Relaxed structures from a DFT study of the reaction O-SiMe2(NMe2)* + H2 → O-SiHMe2* + HNMe2 (co-reactant's ligand exchange; following O-H* + SiMe2(NMe2)2 → O-SiMe2(NMe2)* + HNMe2; the grafted Si is bonded to one O of the surface) on α-cristobalite SiO2(101) with 4.9 single silanols per nm²

They can include metastable forms and reference structures, such as a clean host or a free molecule. Learned potentials proposed many of the starting structures, and made any amorphous part.

A slab (C2H22O64Si33), relaxed in r2SCAN+rVV10 with the first 40 atoms held:
121
Lattice="12.8567 0 0 -2.0524 12.6918 0 0 0 27.5" pbc="T T F"
H 7.08 2.814 6
H 3.353 5.987 6
H -0.375 9.16 6
H 8.755 12.333 6
H 1.73 0.184 6.474
H 10.859 3.357 6.474
H 7.132 6.53 6.474
H 3.405 9.703 6.474
O 5.86 1.102 7.332
O 2.133 4.275 7.332
O 11.262 7.448 7.332
O 7.535 10.621 7.332
Si 6.589 2.542 7.355
Si 2.862 5.715 7.355
Si -0.866 8.888 7.355
Si 8.264 12.061 7.355
Si 2.254 0.295 7.843
O 9.267 0.518 7.773
Si 11.383 3.467 7.843
O 5.539 3.691 7.773
Si 7.656 6.64 7.843
O 1.812 6.864 7.773
Si 3.929 9.813 7.843
O 10.941 10.037 7.773
O 0 2.816 7.898
O 9.129 5.989 7.898
O 5.402 9.162 7.898
O 1.675 12.335 7.898
Si 5.232 0.017 8.345
O 2.383 1.84 8.29
Si 1.505 3.19 8.345
O 11.512 5.013 8.29
Si 10.634 6.363 8.345
O 7.785 8.186 8.29
Si 6.907 9.536 8.345
O 4.058 11.358 8.29
O 7.806 2.577 8.414
O 4.078 5.75 8.414
O 0.351 8.923 8.414
O 9.481 12.096 8.414
Si 9.107 1.722 8.849
O 10.408 2.677 8.863
Si 5.377 4.89 8.853
O 6.679 5.848 8.864
Si 1.649 8.065 8.854
O 2.953 9.019 8.864
Si 10.78 11.239 8.853
O -0.773 12.193 8.864
O 5.261 0.655 9.824
O 1.532 3.833 9.823
O 10.659 7.01 9.82
O 6.897 10.162 9.835
O 5.187 4.294 10.342
O 8.927 1.155 10.35
O 1.446 7.498 10.354
O 10.581 10.677 10.356
O 0.072 2.168 11.229
O 9.16 5.373 11.218
O 1.75 11.672 11.227
Si 4.581 0.402 11.258
Si 0.857 3.585 11.26
Si 9.972 6.775 11.255
O 5.451 8.539 11.313
Si 6.245 9.95 11.296
O 3.551 1.604 11.581
O -0.164 4.791 11.59
O 8.972 7.996 11.584
O 5.25 11.176 11.639
Si 9.398 1.397 11.88
Si 5.652 4.514 11.879
Si 1.916 7.691 11.894
Si 11.055 10.885 11.892
O 7.128 3.915 12.139
O 3.381 7.068 12.127
O -0.329 10.272 12.125
O 10.86 0.774 12.151
O 9.529 2.967 12.235
O 5.761 6.083 12.228
O 2.035 9.256 12.285
O -1.68 12.449 12.279
O 5.725 0.427 12.4
Si 12.409 1.143 12.379
O 2.014 3.595 12.392
Si 8.668 4.327 12.361
O 11.126 6.767 12.389
Si 4.922 7.452 12.403
O 7.426 9.973 12.402
Si 1.217 10.642 12.366
Si 3.334 2.722 12.735
Si -0.408 5.905 12.742
Si 8.741 9.101 12.749
O 8.328 0.651 12.83
O 4.604 3.719 12.825
O 0.856 6.91 12.837
O 10.01 10.1 12.844
Si 5.031 12.313 12.772
O -0.215 1.846 13.834
O 8.896 5.019 13.821
O 1.425 11.354 13.824
O 5.085 8.037 13.904
O 3.003 1.975 14.147
H 3.282 1.054 14.224
H 0.69 1.807 14.172
H 9.802 4.977 14.16
O -0.756 5.167 14.152
H 5.982 8.213 14.213
O 8.415 8.362 14.162
H 2.312 11.273 14.196
O 4.799 11.63 14.207
H -0.42 4.271 14.275
H 8.71 7.451 14.269
H 6.864 9.975 15.848
Si 5.154 11.758 15.821
H 8.136 0.213 15.996
H 5.258 9.339 16.242
H 5.137 0.323 16.333
C 5.938 10.18 16.391
H 2.842 11.275 16.576
C 3.552 12.098 16.701
H 6.182 10.234 17.454
H 3.713 12.223 17.774

A slab (C2H22O64Si33), relaxed in r2SCAN+rVV10 with the first 40 atoms held:
121
Lattice="12.8567 0 0 -2.0524 12.6918 0 0 0 27.5" pbc="T T F"
H 7.08 2.814 6
H 3.353 5.987 6
H -0.375 9.16 6
H 8.755 12.333 6
H 1.73 0.184 6.474
H 10.859 3.357 6.474
H 7.132 6.53 6.474
H 3.405 9.703 6.474
O 5.86 1.102 7.332
O 2.133 4.275 7.332
O 11.262 7.448 7.332
O 7.535 10.621 7.332
Si 6.589 2.542 7.355
Si 2.862 5.715 7.355
Si -0.866 8.888 7.355
Si 8.264 12.061 7.355
Si 2.254 0.294 7.843
O 9.266 0.518 7.774
Si 11.383 3.467 7.843
O 5.539 3.691 7.774
Si 7.656 6.64 7.843
O 1.812 6.864 7.774
Si 3.929 9.813 7.843
O 10.942 10.037 7.774
O 0 2.816 7.898
O 9.129 5.989 7.898
O 5.402 9.162 7.898
O 1.675 12.335 7.898
Si 5.232 0.017 8.345
O 2.383 1.84 8.29
Si 1.505 3.19 8.345
O 11.512 5.013 8.29
Si 10.634 6.363 8.345
O 7.785 8.186 8.29
Si 6.907 9.536 8.345
O 4.058 11.358 8.29
O 7.806 2.577 8.414
O 4.078 5.75 8.414
O 0.351 8.923 8.414
O 9.48 12.096 8.414
Si 9.108 1.722 8.847
O 10.408 2.678 8.863
Si 5.378 4.891 8.853
O 6.679 5.848 8.863
Si 1.65 8.065 8.854
O 2.953 9.02 8.865
Si 10.779 11.238 8.853
O -0.774 12.192 8.864
O 5.259 0.649 9.828
O 1.529 3.833 9.824
O 10.663 7.014 9.818
O 6.895 10.167 9.833
O 8.937 1.147 10.346
O 5.194 4.299 10.346
O 1.448 7.496 10.353
O 10.573 10.669 10.351
O 0.079 2.172 11.246
O 9.167 5.38 11.221
O 1.74 11.685 11.247
Si 4.585 0.407 11.268
Si 0.861 3.591 11.266
Si 9.977 6.782 11.253
O 5.458 8.543 11.317
Si 6.249 9.955 11.297
O 3.566 1.62 11.587
O -0.159 4.797 11.599
O 8.976 8.002 11.581
O 5.253 11.179 11.646
Si 9.413 1.398 11.872
Si 5.665 4.521 11.882
Si 1.927 7.692 11.889
Si 11.061 10.874 11.882
O 7.139 3.917 12.141
O 3.391 7.065 12.117
O -0.326 10.251 12.098
O 10.87 0.768 12.157
O 9.545 2.969 12.217
O 5.776 6.089 12.231
O 2.049 9.256 12.277
O -1.667 12.439 12.26
O 5.732 0.429 12.406
Si 12.423 1.131 12.385
O 2.022 3.609 12.393
Si 8.682 4.326 12.359
O 11.132 6.779 12.387
Si 4.93 7.455 12.405
O 7.435 9.981 12.398
Si 1.215 10.633 12.368
Si 3.343 2.738 12.739
Si -0.402 5.919 12.743
Si 8.745 9.104 12.747
O 8.338 0.663 12.823
O 4.615 3.732 12.831
O 0.867 6.915 12.836
O 10.018 10.099 12.846
Si 5.039 12.32 12.777
O 8.917 5.001 13.825
O 1.406 11.321 13.836
O -0.2 1.805 13.85
O 5.08 8.04 13.907
H 9.829 4.973 14.15
H 0.709 1.773 14.179
O 2.998 2.001 14.152
O -0.766 5.198 14.159
H 5.974 8.193 14.234
O 8.413 8.36 14.155
O 4.85 11.667 14.234
H 3.354 1.115 14.281
H -0.36 4.345 14.345
H 8.728 7.456 14.27
H 2.217 11.092 14.303
H 7.865 12.04 14.936
H 7.475 10.394 15.45
H 7.888 1.662 15.537
C 7.332 11.449 15.686
Si 5.536 11.912 15.729
C 7.343 0.998 16.213
H 6.288 1.28 16.181
H 4.781 11.02 16.646
H 7.802 11.638 16.655
H 7.706 1.183 17.227

A slab (C2H22O64Si33), relaxed in r2SCAN+rVV10 with the first 40 atoms held:
121
Lattice="12.8567 0 0 -2.0524 12.6918 0 0 0 27.5" pbc="T T F"
H 7.08 2.814 6
H 3.353 5.987 6
H -0.375 9.16 6
H 8.755 12.333 6
H 1.73 0.184 6.474
H 10.859 3.357 6.474
H 7.132 6.53 6.474
H 3.405 9.703 6.474
O 5.86 1.102 7.332
O 2.133 4.275 7.332
O 11.262 7.448 7.332
O 7.535 10.621 7.332
Si 6.589 2.542 7.355
Si 2.862 5.715 7.355
Si -0.866 8.888 7.355
Si 8.264 12.061 7.355
Si 2.254 0.294 7.843
O 9.266 0.518 7.774
Si 11.383 3.467 7.843
O 5.539 3.691 7.774
Si 7.656 6.64 7.843
O 1.812 6.864 7.774
Si 3.929 9.813 7.843
O 10.942 10.037 7.774
O 0 2.816 7.898
O 9.129 5.989 7.898
O 5.402 9.162 7.898
O 1.675 12.335 7.898
Si 5.232 0.017 8.345
O 2.383 1.84 8.29
Si 1.505 3.19 8.345
O 11.512 5.013 8.29
Si 10.634 6.363 8.345
O 7.785 8.186 8.29
Si 6.907 9.536 8.345
O 4.058 11.358 8.29
O 7.806 2.577 8.414
O 4.078 5.75 8.414
O 0.351 8.923 8.414
O 9.48 12.096 8.414
Si 9.107 1.721 8.851
O 10.408 2.677 8.863
Si 5.377 4.891 8.852
O 6.678 5.848 8.863
Si 1.65 8.064 8.854
O 2.952 9.021 8.864
Si 10.78 11.238 8.854
O -0.775 12.194 8.864
O 5.25 0.658 9.823
O 1.524 3.835 9.822
O 10.667 7.014 9.817
O 6.894 10.169 9.832
O 5.19 4.295 10.342
O 8.931 1.158 10.355
O 1.458 7.488 10.352
O 10.585 10.671 10.356
O 0.065 2.183 11.247
O 9.161 5.383 11.212
Si 9.971 6.785 11.247
O 1.727 11.703 11.248
Si 4.571 0.425 11.263
Si 0.849 3.601 11.263
O 5.43 8.563 11.309
Si 6.237 9.967 11.292
O 3.555 1.64 11.584
O -0.17 4.811 11.589
O 8.969 8.009 11.559
O 5.253 11.202 11.635
Si 9.398 1.407 11.886
Si 5.657 4.531 11.875
Si 1.921 7.7 11.891
Si 11.054 10.883 11.893
O 7.13 3.929 12.142
O -0.332 10.275 12.14
O 10.856 0.782 12.17
O 9.53 2.979 12.233
O 5.772 6.104 12.204
O 3.384 7.08 12.153
O 2.042 9.269 12.253
O -1.686 12.45 12.266
O 5.722 0.452 12.395
Si 12.41 1.146 12.39
O 2.008 3.626 12.392
Si 8.672 4.34 12.359
O 11.119 6.787 12.387
Si 4.929 7.468 12.402
O 7.419 9.977 12.398
Si 1.216 10.648 12.375
Si 3.331 2.759 12.736
Si -0.412 5.928 12.739
Si 8.735 9.101 12.734
O 8.325 0.667 12.84
O 4.603 3.753 12.828
O 0.853 6.93 12.834
O 10.003 10.1 12.843
Si 5.021 12.334 12.773
O 8.905 5.039 13.815
O 1.447 11.318 13.846
O -0.204 1.826 13.852
O 5.136 8.045 13.904
O 8.402 8.33 14.131
H 0.707 1.792 14.178
O 2.98 2.03 14.151
H 9.81 4.992 14.155
O -0.768 5.199 14.152
H 8.708 7.42 14.221
H 6.051 8.156 14.194
H 2.333 11.204 14.21
O 4.77 11.655 14.208
H 3.38 1.171 14.319
H -0.382 4.332 14.318
H 7.723 11.969 15.017
H 7.425 10.263 15.376
C 7.214 11.285 15.699
Si 5.393 11.627 15.749
H 4.516 9.368 16.159
H 7.2 0.279 16.34
C 4.435 10.332 16.667
H 3.375 10.589 16.734
H 7.652 11.415 16.691
H 4.808 10.216 17.687
